Relaxed structures from a DFT study of an O vacancy near the interface of Al2O3 on GaN(0001)

They can include metastable forms and reference structures, such as a clean host or a free molecule. Learned potentials proposed many of the starting structures, and made any amorphous part.

A periodic cell (Al52Ga75H4N75O78), relaxed in r2SCAN:
284
Lattice="11.4785 0 0 -0.4415 11.47 0 -0.3313 -0.3754 23.6772" pbc="T T T"
N 3.459 0.924 0.043
N 2.553 4.001 0.048
N 7.887 5.511 0.042
N 8.77 2.469 0.129
N 10.978 4.792 0.128
N 6.97 8.573 0.134
N 6.558 0.19 0.229
N 0.358 1.69 0.223
N 4.757 6.288 0.165
N 3.903 9.392 0.151
N 0.809 10.073 0.162
N 1.693 7.067 0.252
N 10.057 7.835 0.299
N 9.175 10.905 0.285
Ga 5.189 1.5 0.697
Ga 2.17 2.208 0.731
Ga 7.386 3.754 0.683
Ga 4.325 4.488 0.744
Ga 10.505 3.013 0.782
Ga 1.253 5.243 0.792
Ga 9.597 6.011 0.811
Ga 6.572 6.766 0.763
Ga 3.488 7.599 0.807
Ga 5.671 9.842 0.806
Ga 2.563 10.648 0.782
Ga 10.98 11.346 0.841
Ga 8.32 0.739 0.856
Ga 0.347 8.344 0.876
Ga 8.695 9.097 0.879
N 5.202 1.454 2.678
N 2.121 2.212 2.695
N 10.513 2.978 2.732
N 7.406 3.736 2.676
N 4.317 4.497 2.706
N 1.243 5.264 2.737
N 6.54 6.794 2.724
N 3.444 7.573 2.747
N 5.654 9.862 2.748
N 2.557 10.63 2.737
N 8.297 0.697 2.782
N 9.622 6.017 2.759
N 0.358 8.322 2.801
N 8.729 9.095 2.804
N 10.958 11.38 2.775
Ga 5.651 3.226 3.339
Ga 6.518 0.188 3.37
Ga 3.446 0.946 3.355
Ga 0.361 1.704 3.376
Ga 8.735 2.49 3.375
Ga 2.561 3.984 3.37
Ga 10.954 4.755 3.39
Ga 7.848 5.505 3.363
Ga 4.771 6.282 3.35
Ga 1.686 7.042 3.4
Ga 10.058 7.804 3.402
Ga 6.96 8.575 3.4
Ga 3.882 9.36 3.38
Ga 0.804 10.111 3.412
Ga 9.181 10.886 3.41
N 6.518 0.177 5.318
N 3.427 0.935 5.31
N 0.347 1.691 5.329
N 8.737 2.468 5.331
N 5.645 3.224 5.297
N 2.543 3.982 5.325
N 10.944 4.747 5.342
N 7.846 5.513 5.315
N 4.761 6.287 5.306
N 1.669 7.035 5.345
N 10.057 7.803 5.348
N 6.964 8.584 5.344
N 3.872 9.35 5.328
N 0.785 10.099 5.353
N 9.179 10.875 5.354
Ga 4.319 4.499 5.929
Ga 11.388 -0.092 5.991
Ga 8.286 0.678 5.968
Ga 5.189 1.446 5.95
Ga 2.105 2.197 5.976
Ga 10.506 2.961 5.981
Ga 7.405 3.736 5.961
Ga 1.224 5.256 5.991
Ga 9.608 6.018 5.97
Ga 6.529 6.793 5.954
Ga 3.435 7.56 5.955
Ga 0.343 8.312 5.986
Ga 8.739 9.085 5.98
Ga 5.636 9.866 5.965
Ga 2.547 10.623 5.972
N -0.086 -0.112 7.941
N 8.282 0.661 7.919
N 5.17 1.443 7.895
N 2.089 2.187 7.934
N 10.506 2.943 7.938
N 7.402 3.731 7.912
N 4.311 4.503 7.871
N 9.595 6.009 7.918
N 6.531 6.805 7.9
N 3.422 7.561 7.903
N 0.337 8.295 7.936
N 8.751 9.076 7.927
N 5.627 9.876 7.91
N 2.528 10.615 7.916
N 1.207 5.249 7.958
Ga 8.727 2.442 8.546
Ga 5.622 3.222 8.515
Ga 2.566 3.969 8.53
Ga 4.761 6.289 8.498
Ga 6.965 8.607 8.527
Ga 3.858 9.352 8.537
Ga 6.501 0.197 8.564
Ga 3.419 0.915 8.57
Ga 0.332 1.654 8.612
Ga 10.892 4.738 8.578
Ga 7.832 5.52 8.567
Ga 1.67 7.044 8.574
Ga 10.055 7.775 8.585
Ga 0.783 10.067 8.597
Ga 9.181 10.865 8.574
N 5.607 3.235 10.449
N 4.766 6.303 10.424
N 6.464 0.25 10.513
N 3.388 0.9 10.522
N 8.722 2.439 10.483
N 2.59 3.959 10.483
N 10.858 4.729 10.55
N 7.796 5.522 10.531
N 10.05 7.737 10.535
N 6.962 8.656 10.46
N 3.843 9.362 10.473
N 9.193 10.865 10.515
N 0.316 1.609 10.599
N 1.687 7.012 10.556
N 0.79 9.995 10.551
Ga 1.211 5.195 10.985
Ga 2.098 2.187 11.137
Ga 10.461 2.911 11.136
Ga 7.373 3.704 11.051
Ga 4.355 4.541 11.079
Ga 6.493 6.86 11.085
Ga 3.475 7.58 11.082
Ga 8.751 9.09 11.094
Ga 5.609 9.924 11.077
Ga 8.265 0.653 11.179
Ga 5.11 1.507 11.184
Ga 0.321 8.218 11.245
Ga 2.52 10.587 11.19
Ga 9.522 6.007 11.286
Ga -0.531 11.237 11.268
H 8.305 0.57 12.708
O 1.106 4.968 12.809
O 7.28 3.323 12.869
O 4.753 4.753 12.939
O 6.544 7.37 12.857
O 3.877 7.534 12.886
O 9.028 8.92 12.917
O 5.289 10.046 12.885
O 4.681 1.941 12.984
O 1.84 2.391 12.959
O -0.283 10.594 13.033
O 10.392 2.981 13.073
O 9.013 6.099 13.144
O 0.19 7.773 13.129
O 2.515 10.797 13.069
Al 0.552 3.51 13.749
Al 8.108 7.637 13.684
Al 5.596 3.289 13.775
Al 5.275 8.439 13.812
Al 8.716 2.906 13.877
Al 4.057 6.091 13.89
Al 0.853 6.323 13.9
Al 4.102 10.958 13.984
Al 10.519 9.133 14.06
Al 1.074 11.015 14.242
Al 2.948 2.303 14.366
O 8.639 1.325 14.716
O 2.452 6.135 14.708
O -0.25 5.215 14.831
Al 9.376 5.731 14.929
O 6.931 8.633 14.858
O 5.565 0.489 15.031
O 0.408 0.737 15.024
O 4.153 3.489 15.042
O 4.245 9.461 14.98
O 5.043 6.872 15.096
O 9.582 7.621 15.098
O 3.129 0.678 15.165
O 6.671 2.975 15.23
O 8.948 4.034 15.16
O 0.656 9.497 15.171
O 9.415 10.254 15.185
Al 10.147 0.51 15.29
O 1.45 3.059 15.257
Al 7.044 1.182 15.602
O 7.51 5.963 15.716
Al 7.944 9.658 15.93
Al 6.469 7.344 16.148
Al 7.447 4.23 16.282
Al 2.519 6.497 16.431
Al 4.512 0.872 16.526
Al 0.719 1.91 16.512
Al -0.07 5.143 16.627
O 7.267 11.117 16.579
O 10.362 1.559 16.7
Al 4.084 9.196 16.666
Al 4.293 3.902 16.76
O 0.782 6.694 16.75
O 2.673 8.189 16.784
Al 0.918 8.775 16.773
O 9.785 5.81 16.908
Al 9.517 7.584 17.078
O 7.909 8.314 17.1
O 6.163 1.474 17.232
O 3.783 2.338 17.44
O 5.888 4.493 17.372
O 3.182 5.193 17.408
O 5.318 8.088 17.38
O 10.684 8.876 17.374
O 0.22 3.625 17.468
O 3.993 10.779 17.48
O 8.518 3.815 17.753
Al 9.577 2.447 17.965
Al 7.162 0.396 18.099
O 1.469 9.762 18.289
Al 1.554 0.09 18.449
O 8.567 1.173 18.738
Al 9.072 5.33 18.683
O 9.603 7.106 18.954
Al 10.423 9.488 19.009
Al 5.047 7.721 19.093
O -0.038 -0.305 19.216
Al 3.52 2.359 19.23
Al 5.927 4.674 19.181
Al 0.361 3.526 19.347
O 5.927 10.812 19.272
O 3.182 0.576 19.427
O 10.641 2.235 19.402
O 2.21 3.628 19.39
O 10.735 4.959 19.405
Al 2.91 5.354 19.357
O 4.648 6.023 19.4
O 1.64 6.649 19.419
O 3.695 8.849 19.449
O 8.805 10.164 19.404
Al 4.054 10.688 19.366
Al 1.858 8.487 19.615
Al 9.967 0.56 19.69
O 7.552 5.192 19.712
O 4.978 3.266 19.753
Al -0.267 6.685 19.786
Al 7.192 9.706 19.837
O 6.5 8.137 19.935
O 0.043 8.482 19.973
O 0.55 3.658 21.286
O 3.063 5.151 21.284
O 3.89 10.701 21.286
O 9.41 0.671 21.414
O 6.792 2.062 21.39
O 3.423 2.258 21.432
O 1.965 8.698 21.445
O 1.443 -0.182 21.52
O 10.772 6.324 21.538
Al 5.339 2.963 21.628
O 8.991 3.871 21.581
O 5.833 4.813 21.577
O 7.307 9.78 21.615
Al 7.631 5.161 21.655
O 8.036 6.952 21.722
O 4.814 7.68 21.715
Al 3.039 0.461 21.777
Al 2.248 3.646 21.826
O 10.101 9.283 21.806
Al 8.407 2.147 21.925
Al 10.63 4.534 21.926
Al 6.643 8.106 21.872
Al 0.479 9.683 21.923
Al 4.486 5.925 21.982
Al 3.618 9.041 21.957
Al 9.651 7.55 22.149
Al 8.825 10.505 22.138
H 6.266 -0.191 22.885
H 0.047 1.245 22.88
H 1.338 6.732 22.91
N 5.282 2.882 23.65

A periodic cell (Al52Ga75H4N75O78, charge +2), relaxed in r2SCAN:
284
Lattice="11.4785 0 0 -0.4415 11.47 0 -0.3313 -0.3754 23.6772" pbc="T T T"
N 3.446 0.893 0.04
N 8.783 2.452 0.129
N 2.566 3.986 0.078
N 10.985 4.789 0.129
N 7.902 5.501 0.052
N 6.99 8.559 0.148
N 0.819 10.057 0.089
N 6.565 0.182 0.237
N 0.364 1.68 0.206
N 4.777 6.27 0.162
N 3.938 9.384 0.178
N 1.713 7.057 0.264
N 10.063 7.83 0.326
N 9.176 10.892 0.281
Ga 5.2 1.488 0.708
Ga 2.165 2.203 0.748
Ga 7.404 3.744 0.689
Ga 10.51 3.016 0.787
Ga 4.339 4.482 0.758
Ga 1.254 5.239 0.805
Ga 9.608 6 0.829
Ga 6.587 6.755 0.776
Ga 3.51 7.58 0.815
Ga 5.701 9.834 0.832
Ga 2.566 10.608 0.786
Ga 10.983 11.329 0.814
Ga 8.33 0.733 0.867
Ga 0.36 8.332 0.878
Ga 8.704 9.089 0.901
N 5.2 1.453 2.676
N 2.124 2.209 2.697
N 10.518 2.979 2.734
N 7.408 3.734 2.677
N 4.323 4.496 2.712
N 1.247 5.266 2.745
N 6.545 6.796 2.733
N 2.556 10.628 2.731
N 8.301 0.699 2.789
N 9.628 6.018 2.771
N 3.453 7.574 2.751
N 0.367 8.331 2.799
N 8.733 9.1 2.819
N 5.662 9.865 2.765
N 10.966 11.379 2.752
Ga 5.654 3.227 3.344
Ga 6.522 0.192 3.378
Ga 3.447 0.944 3.359
Ga 0.361 1.702 3.373
Ga 8.74 2.493 3.377
Ga 2.564 3.986 3.372
Ga 10.96 4.756 3.397
Ga 7.851 5.507 3.365
Ga 4.776 6.283 3.357
Ga 1.692 7.046 3.4
Ga 10.065 7.808 3.401
Ga 6.966 8.577 3.412
Ga 3.887 9.361 3.382
Ga 0.805 10.117 3.417
Ga 9.189 10.891 3.411
N 6.513 0.194 5.325
N 3.427 0.949 5.315
N 0.346 1.702 5.328
N 8.738 2.481 5.333
N 5.642 3.234 5.301
N 2.541 3.994 5.327
N 10.944 4.759 5.348
N 7.845 5.526 5.316
N 4.755 6.3 5.311
N 1.667 7.052 5.346
N 10.059 7.818 5.346
N 3.869 9.367 5.33
N 6.961 8.599 5.354
N 0.786 10.119 5.358
N 9.181 10.891 5.357
Ga 4.315 4.511 5.926
Ga 6.524 6.804 5.947
Ga 11.386 -0.074 5.992
Ga 8.282 0.693 5.962
Ga 5.187 1.461 5.958
Ga 2.102 2.212 5.973
Ga 10.506 2.974 5.978
Ga 7.402 3.749 5.952
Ga 1.224 5.273 5.987
Ga 9.608 6.034 5.96
Ga 3.432 7.579 5.951
Ga 0.342 8.329 5.979
Ga 8.74 9.099 5.973
Ga 5.631 9.883 5.964
Ga 2.549 10.642 5.974
N 8.267 0.683 7.918
N 5.163 1.47 7.915
N 2.081 2.215 7.94
N 10.502 2.965 7.943
N 7.394 3.754 7.904
N 4.3 4.524 7.872
N 9.591 6.038 7.91
N 6.518 6.824 7.893
N 3.413 7.597 7.902
N 0.331 8.331 7.932
N 8.744 9.099 7.925
N 5.615 9.904 7.918
N 2.532 10.652 7.929
N -0.094 -0.081 7.952
N 1.203 5.281 7.96
Ga 8.715 2.467 8.525
Ga 5.618 3.256 8.509
Ga 2.554 3.999 8.526
Ga 7.828 5.544 8.538
Ga 4.743 6.314 8.479
Ga 6.953 8.626 8.497
Ga 3.851 9.38 8.543
Ga 6.494 0.219 8.568
Ga 3.408 0.957 8.576
Ga 0.331 1.685 8.612
Ga 10.886 4.768 8.56
Ga 1.661 7.083 8.561
Ga 10.053 7.802 8.573
Ga 0.784 10.1 8.576
Ga 9.165 10.89 8.552
N 4.73 6.336 10.405
N 6.939 8.669 10.432
N 6.451 0.27 10.547
N 8.699 2.469 10.464
N 5.599 3.28 10.455
N 2.566 4.005 10.487
N 10.847 4.768 10.536
N 7.788 5.552 10.5
N 1.666 7.078 10.545
N 10.048 7.777 10.536
N 3.832 9.402 10.505
N 0.806 10.055 10.54
N 9.16 10.89 10.505
N 3.372 0.974 10.563
N 0.311 1.645 10.632
Ga 7.374 3.748 11.035
Ga 1.194 5.266 10.953
Ga 6.467 6.869 11.022
Ga 8.717 9.104 11.043
Ga 10.432 2.954 11.097
Ga 4.331 4.585 11.07
Ga 3.451 7.603 11.092
Ga 5.613 9.927 11.069
Ga 8.261 0.695 11.171
Ga 5.113 1.56 11.156
Ga 2.068 2.265 11.182
Ga 0.311 8.286 11.241
Ga 2.525 10.658 11.162
Ga -0.563 11.257 11.204
Ga 9.505 6.037 11.265
H 8.336 0.679 12.713
O 1.123 5.106 12.783
O 6.461 7.318 12.803
O 7.294 3.392 12.873
O 4.711 4.798 12.934
O 3.791 7.52 12.912
O 8.882 8.904 12.877
O 5.328 9.96 12.908
O -0.335 10.408 12.927
O 4.695 2.079 12.993
O 10.351 3.059 13.013
O 1.893 2.575 13.066
O 8.927 6.101 13.112
O 0.168 7.877 13.161
O 2.541 10.986 13.163
Al 8.002 7.583 13.619
Al 0.467 3.683 13.663
Al 5.659 3.444 13.769
Al 5.26 8.304 13.818
Al 8.719 2.9 13.872
Al 3.947 6.068 13.934
Al 0.819 6.424 13.912
Al 10.34 9.053 13.953
Al 4.155 10.744 13.966
Al 3.275 2.27 14.149
Al 0.939 10.982 14.055
O 0.255 0.847 14.5
O -0.399 5.415 14.702
O 8.61 1.336 14.805
O 2.376 6.189 14.786
O 6.915 8.538 14.844
Al 9.305 5.74 14.909
O 5.203 0.556 15.032
O 4.233 9.346 15.009
O 4.142 3.567 15.068
O 5.045 6.81 15.069
O 9.571 7.642 15.07
O 9.412 10.222 15.149
Al 10.126 0.474 15.224
O 6.654 2.946 15.217
O 9.008 3.99 15.18
O 0.851 9.824 15.342
O 0.869 3.461 15.373
O 2.639 1.199 15.526
Al 6.884 1.137 15.55
O 7.492 5.871 15.654
Al 0.887 1.794 15.867
Al 7.939 9.574 15.898
Al 6.479 7.254 16.138
Al 7.513 4.14 16.327
Al -0.093 4.812 16.426
O 7.092 11.011 16.419
Al 2.363 6.411 16.548
Al 4.373 0.907 16.66
O 10.788 1.294 16.676
Al 4.038 9.087 16.698
Al 4.332 3.91 16.806
O 9.729 5.759 16.942
O 2.543 8.145 16.88
Al 1.018 9.148 16.919
O 0.729 6.246 16.956
Al 9.647 7.544 17.028
O 7.985 8.243 17.075
O 6.102 1.399 17.204
O 5.952 4.436 17.41
O 5.32 8.008 17.363
O 10.819 8.857 17.395
O 3.258 5.191 17.466
O 3.908 10.723 17.452
O 3.769 2.381 17.556
O -0.111 3.55 17.666
O 8.601 3.642 17.748
Al 9.913 2.388 17.853
Al 7.207 0.345 17.996
O 8.723 1.057 18.451
Al 9.121 5.195 18.632
O 1.619 9.773 18.551
O 9.766 7.261 18.983
Al 5.111 7.641 19.088
Al 10.281 9.195 19.093
Al 5.976 4.638 19.22
O 5.922 10.811 19.205
O -0.558 10.98 19.216
Al 3.507 2.379 19.343
Al 4.066 10.621 19.322
O 3.143 0.586 19.413
O 2.154 3.595 19.39
Al 2.937 5.287 19.374
O 4.689 5.971 19.449
O 3.779 8.773 19.442
O 8.736 10.091 19.386
Al 1.566 -0.302 19.503
O 10.746 2.051 19.479
Al 0.296 3.499 19.451
O 1.675 6.58 19.5
Al 9.914 0.446 19.631
O 10.648 4.935 19.614
O 7.616 5.174 19.678
Al 1.978 8.348 19.699
O 4.988 3.25 19.813
Al -0.203 6.643 19.839
O 6.537 8.098 19.933
Al 7.132 9.699 19.858
O 0.149 8.492 20.12
O 0.554 3.623 21.345
O 3.108 5.078 21.296
O 3.908 10.666 21.25
O 1.128 11.104 21.29
O 9.358 0.614 21.364
O 6.816 2.023 21.375
O 3.369 2.203 21.412
O 2.076 8.595 21.503
O 8.996 3.843 21.605
O 5.891 4.798 21.569
O 10.833 6.356 21.609
O 7.247 9.777 21.63
Al 5.405 2.965 21.654
Al 7.674 5.141 21.665
O 8.055 6.926 21.723
O 4.861 7.649 21.733
Al 3.131 0.428 21.841
O 10.049 9.248 21.777
Al 8.427 2.118 21.926
Al 2.248 3.625 21.878
Al 10.63 4.547 21.915
Al 6.665 8.075 21.892
Al 0.477 9.47 21.859
Al 4.521 5.893 21.979
Al 3.698 9.008 22.003
Al 8.784 10.477 22.14
Al 9.647 7.524 22.186
H 6.291 -0.204 22.893
H 0.011 1.293 22.862
H 1.359 6.714 22.922
N 5.287 2.866 23.641

A periodic cell (Al52Ga75H4N75O78, charge +1, net moment 1 μB), relaxed in r2SCAN:
284
Lattice="11.4785 0 0 -0.4415 11.47 0 -0.3313 -0.3754 23.6772" pbc="T T T"
N 7.887 5.495 0.046
N 0.804 10.073 0.046
N 8.765 2.45 0.123
N 2.552 3.986 0.071
N 10.973 4.781 0.118
N 6.974 8.549 0.143
N 6.553 0.173 0.229
N 0.35 1.678 0.194
N 4.761 6.263 0.159
N 1.701 7.056 0.248
N 3.921 9.371 0.176
N 10.058 7.825 0.298
N 9.163 10.876 0.289
Ga 5.18 1.48 0.684
Ga 2.162 2.191 0.719
Ga 7.384 3.737 0.68
Ga 10.495 3.009 0.775
Ga 4.328 4.473 0.754
Ga 1.243 5.236 0.792
Ga 9.598 5.997 0.81
Ga 6.572 6.745 0.768
Ga 3.497 7.574 0.81
Ga 0.354 8.343 0.843
Ga 5.686 9.826 0.822
Ga 2.553 10.615 0.752
Ga 10.974 11.328 0.8
Ga 8.316 0.727 0.857
Ga 8.694 9.072 0.89
N 5.195 1.446 2.664
N 2.122 2.203 2.679
N 10.515 2.974 2.724
N 7.405 3.73 2.674
N 4.318 4.492 2.71
N 1.242 5.263 2.735
N 6.54 6.789 2.727
N 3.448 7.567 2.747
N 2.551 10.625 2.709
N 10.963 11.375 2.74
N 8.297 0.693 2.781
N 9.626 6.015 2.757
N 0.365 8.33 2.772
N 8.732 9.09 2.81
N 5.658 9.858 2.757
Ga 3.442 0.938 3.345
Ga 5.651 3.219 3.334
Ga 6.517 0.187 3.367
Ga 0.361 1.698 3.361
Ga 8.738 2.487 3.369
Ga 2.56 3.98 3.361
Ga 10.957 4.751 3.386
Ga 7.85 5.502 3.357
Ga 4.773 6.278 3.353
Ga 1.686 7.044 3.39
Ga 10.068 7.804 3.39
Ga 6.964 8.57 3.403
Ga 3.88 9.359 3.369
Ga 0.804 10.113 3.402
Ga 9.188 10.884 3.397
N 6.52 0.188 5.316
N 3.43 0.942 5.304
N 0.353 1.699 5.317
N 8.744 2.476 5.326
N 5.647 3.23 5.294
N 2.546 3.989 5.319
N 10.95 4.754 5.338
N 7.852 5.522 5.309
N 4.763 6.296 5.307
N 1.671 7.047 5.338
N 10.069 7.814 5.338
N 6.969 8.594 5.345
N 3.871 9.362 5.321
N 0.791 10.112 5.344
N 9.189 10.887 5.344
Ga 5.191 1.455 5.948
Ga 7.41 3.744 5.947
Ga 4.32 4.507 5.923
Ga 6.534 6.801 5.943
Ga 3.438 7.573 5.947
Ga -0.083 -0.079 5.985
Ga 8.291 0.686 5.956
Ga 2.109 2.208 5.969
Ga 10.513 2.97 5.972
Ga 1.23 5.267 5.983
Ga 9.616 6.03 5.955
Ga 0.35 8.326 5.98
Ga 8.75 9.097 5.967
Ga 5.638 9.876 5.955
Ga 2.551 10.635 5.97
N -0.074 -0.083 7.942
N 8.287 0.677 7.911
N 5.175 1.464 7.902
N 2.097 2.213 7.935
N 10.515 2.963 7.936
N 7.409 3.751 7.899
N 4.314 4.524 7.87
N 9.607 6.034 7.905
N 6.539 6.825 7.888
N 3.428 7.586 7.899
N 0.349 8.326 7.935
N 8.766 9.101 7.917
N 5.63 9.893 7.906
N 2.537 10.642 7.923
N 1.218 5.272 7.956
Ga 8.731 2.461 8.524
Ga 5.632 3.251 8.502
Ga 2.571 3.994 8.532
Ga 7.844 5.542 8.54
Ga 4.769 6.313 8.484
Ga 6.979 8.627 8.501
Ga 3.864 9.374 8.537
Ga 6.509 0.211 8.551
Ga 3.421 0.944 8.572
Ga 0.345 1.682 8.611
Ga 10.902 4.764 8.564
Ga 1.677 7.07 8.565
Ga 10.066 7.799 8.572
Ga 0.791 10.097 8.6
Ga 9.193 10.891 8.562
N 5.622 3.275 10.444
N 4.778 6.337 10.411
N 6.987 8.681 10.434
N 6.471 0.261 10.514
N 3.392 0.953 10.546
N 8.723 2.464 10.464
N 2.595 3.997 10.501
N 10.867 4.767 10.54
N 7.812 5.55 10.499
N 10.069 7.772 10.527
N 3.85 9.393 10.485
N 9.213 10.907 10.508
N 0.335 1.658 10.619
N 1.692 7.051 10.552
N 0.805 10.048 10.566
Ga 7.395 3.745 11.027
Ga 1.212 5.242 10.983
Ga 5.137 1.542 11.13
Ga 10.454 2.954 11.105
Ga 4.367 4.585 11.076
Ga 6.514 6.884 11.053
Ga 3.482 7.601 11.082
Ga 8.772 9.128 11.067
Ga 5.633 9.923 11.057
Ga 8.278 0.681 11.164
Ga 2.097 2.243 11.165
Ga 0.336 8.269 11.232
Ga 2.537 10.632 11.198
Ga 9.525 6.044 11.269
Ga -0.519 11.29 11.279
H 8.295 0.616 12.694
O 1.119 5.038 12.819
O 6.583 7.39 12.817
O 7.323 3.415 12.864
O 4.739 4.804 12.943
O 3.854 7.516 12.889
O 9.062 9.005 12.897
O 5.355 9.952 12.883
O 4.741 2.068 12.952
O 10.392 3.022 13.03
O 1.895 2.458 13.079
O 8.983 6.16 13.107
O 0.238 7.928 13.142
O -0.24 10.732 13.072
O 2.591 10.92 13.098
Al 8.141 7.709 13.645
Al 0.531 3.563 13.7
Al 5.682 3.43 13.76
Al 5.316 8.328 13.804
Al 8.74 2.927 13.874
Al 3.975 6.091 13.933
Al 0.83 6.426 13.887
Al 4.185 10.762 13.949
Al 10.554 9.237 14.034
Al 3.328 2.177 14.104
Al 1.109 11.227 14.295
O 8.61 1.333 14.695
O -0.387 5.519 14.754
O 2.391 6.206 14.78
Al 9.316 5.778 14.9
O 6.951 8.609 14.858
O 5.446 0.483 14.963
O 0.334 0.918 15.015
O 4.143 3.497 15.029
O 5.091 6.833 15.042
O 4.236 9.342 14.983
O 9.558 7.683 15.086
O 2.976 0.818 15.226
O 6.69 2.976 15.212
O 9.03 4.022 15.182
O 9.438 10.253 15.197
Al 10.085 0.505 15.295
O 0.726 9.744 15.257
O 0.83 3.476 15.433
Al 6.977 1.152 15.55
O 7.512 5.907 15.666
Al 7.971 9.613 15.943
Al 6.499 7.295 16.126
Al 7.497 4.196 16.311
Al -0.125 4.839 16.434
Al 4.417 0.832 16.523
Al 0.455 2.049 16.453
O 7.226 11.085 16.514
Al 2.349 6.4 16.551
Al 4.019 9.074 16.668
O 10.271 1.372 16.809
Al 4.318 3.871 16.761
O 2.501 8.155 16.848
O 9.742 5.777 16.946
Al 0.982 9.182 16.895
Al 9.626 7.558 17.003
O 0.754 6.181 17.068
O 7.971 8.255 17.099
O 6.092 1.41 17.17
O 5.302 8.003 17.347
O 3.735 2.314 17.434
O 5.921 4.446 17.37
O 3.267 5.17 17.437
O 10.8 8.843 17.414
O 3.924 10.702 17.419
O -0.132 3.434 17.628
O 8.512 3.764 17.789
Al 7.14 0.372 18.048
Al 9.624 2.434 18.05
O 1.58 9.835 18.508
Al 9.097 5.326 18.664
O 8.501 1.162 18.754
O 9.722 7.213 18.995
Al 5.079 7.643 19.071
Al 10.252 9.219 19.103
Al 3.509 2.363 19.216
Al 5.956 4.644 19.177
O 5.875 10.79 19.211
Al 1.52 -0.125 19.324
Al 4.046 10.618 19.308
O -0.631 10.971 19.27
Al 0.291 3.45 19.449
O 2.151 3.584 19.357
Al 2.931 5.284 19.357
O 4.673 5.972 19.433
O 3.744 8.775 19.409
O 8.681 10.091 19.355
O 3.268 0.584 19.485
O 10.676 4.916 19.538
O 1.697 6.601 19.51
O 10.621 2.092 19.55
Al 9.849 0.438 19.682
O 4.964 3.254 19.742
O 7.574 5.212 19.697
Al 1.947 8.394 19.667
Al -0.18 6.627 19.802
O 6.502 8.091 19.931
Al 7.092 9.694 19.855
O 0.125 8.476 20.078
O 1.563 -0.314 21.183
O 0.553 3.61 21.332
O 3.088 5.077 21.285
O 3.931 10.632 21.269
O 9.336 0.594 21.42
O 6.77 2.027 21.387
O 3.417 2.24 21.444
O 2.046 8.632 21.479
Al 5.336 2.948 21.627
O 8.975 3.839 21.59
O 5.853 4.776 21.572
O 10.812 6.325 21.569
O 7.228 9.761 21.628
Al 3.142 0.429 21.744
Al 7.638 5.133 21.655
O 8.036 6.921 21.723
O 4.834 7.638 21.731
O 10.03 9.245 21.742
Al 0.467 9.538 21.791
Al 8.389 2.109 21.916
Al 2.252 3.618 21.869
Al 10.617 4.525 21.905
Al 6.641 8.063 21.883
Al 4.499 5.884 21.973
Al 3.673 9.001 22
Al 9.643 7.512 22.151
Al 8.761 10.454 22.152
H -0.005 1.286 22.85
H 6.271 -0.218 22.885
H 1.356 6.712 22.905
N 5.274 2.862 23.649
N 3.103 0.512 23.665
